Relaxed structures: P-3m1 Co2AlSi2(01-11) on P4/mmm FePd(001)

1 cell of Co2AlSi2(01-11) on 3 of FePd(001), with [2-1-10] along [110]; the film is strained by +0.8% and −1.7% in the plane and +0.3% along its normal. The learned potential PET-MAD placed the film on the substrate, for up to three pairs of terminations. DFT then relaxed up to 6 Å on each side of the interface, with the rest of the substrate held and the rest of the film rigid, and the same atoms of each slab alone.

The interface (5 Al, 10 Co, 12 Fe, 12 Pd and 10 Si atoms), relaxed in r2SCAN+rVV10:
49
Lattice="2.6999 2.6999 0 -5.3998 2.6999 0 0 0 40.32" pbc="T T F"
Pd 1.35 1.35 6.746
Pd -1.35 1.35 6.746
Pd -1.35 4.05 6.746
Fe 0 0 8.607
Fe -2.7 2.7 8.607
Fe 0 2.7 8.607
Pd 1.35 1.35 10.468
Pd -1.35 1.35 10.468
Pd -1.35 4.05 10.468
Fe 0 0 12.328
Fe -2.7 2.7 12.328
Fe 0 2.7 12.328
Pd 1.35 1.35 14.189
Pd -1.35 1.35 14.189
Pd -1.35 4.05 14.189
Fe 0 2.699 16.046
Fe -0.004 0.004 16.055
Fe -2.704 2.705 16.062
Pd -1.363 1.363 17.895
Pd -4.045 4.046 17.914
Pd -1.359 4.059 17.937
Fe -5.392 2.696 19.748
Fe -0.028 2.728 19.674
Fe -2.704 2.703 19.956
Si 1.109 1.591 21.395
Co -1.183 1.182 21.56
Al -0.865 3.564 21.836
Co -2.99 2.988 22.585
Si -2.632 5.332 23.021
Si -1.649 1.647 23.897
Co -1.253 3.952 24.3
Al -3.494 3.493 24.831
Co -0.372 0.372 25.267
Si 0.012 2.688 25.663
Si -1.727 4.42 26.646
Co -4.036 4.036 27.051
Al -0.889 0.889 27.515
Co -0.439 3.141 27.979
Si -2.749 2.755 28.383
Si 0.898 1.805 29.371
Co -1.411 1.415 29.744
Al -0.977 3.681 30.216
Co -3.22 3.225 30.682
Si -0.124 0.13 31.104
Si -1.887 1.895 32.04
Co -1.477 4.184 32.456
Al -3.651 3.657 33.177
Co -0.593 0.601 33.29
Si -0.097 2.807 33.566

The strained slab of P-3m1 Co2AlSi2(01-11) alone (5 Al, 10 Co and 10 Si atoms), relaxed in r2SCAN+rVV10:
25
Lattice="2.6999 2.6999 0 -5.3998 2.6999 0 0 0 25.6" pbc="T T F"
Si 0.984 1.717 6.8
Co -1.232 1.231 7.037
Al -0.888 3.587 7.039
Co -3.017 3.017 7.837
Si -2.621 5.32 8.275
Si -1.674 1.675 9.23
Co -1.271 3.967 9.599
Al -3.521 3.52 10.086
Co -0.38 0.38 10.562
Si 0.008 2.692 10.942
Si -1.735 4.428 11.929
Co -4.044 4.045 12.335
Al -0.897 0.898 12.799
Co -0.447 3.15 13.262
Si -2.757 2.763 13.667
Si 0.89 1.814 14.654
Co -1.419 1.424 15.028
Al -0.985 3.69 15.5
Co -3.228 3.234 15.965
Si -0.132 0.138 16.387
Si -1.895 1.903 17.324
Co -1.485 4.192 17.739
Al -3.659 3.666 18.46
Co -0.601 0.61 18.573
Si -0.105 2.816 18.849
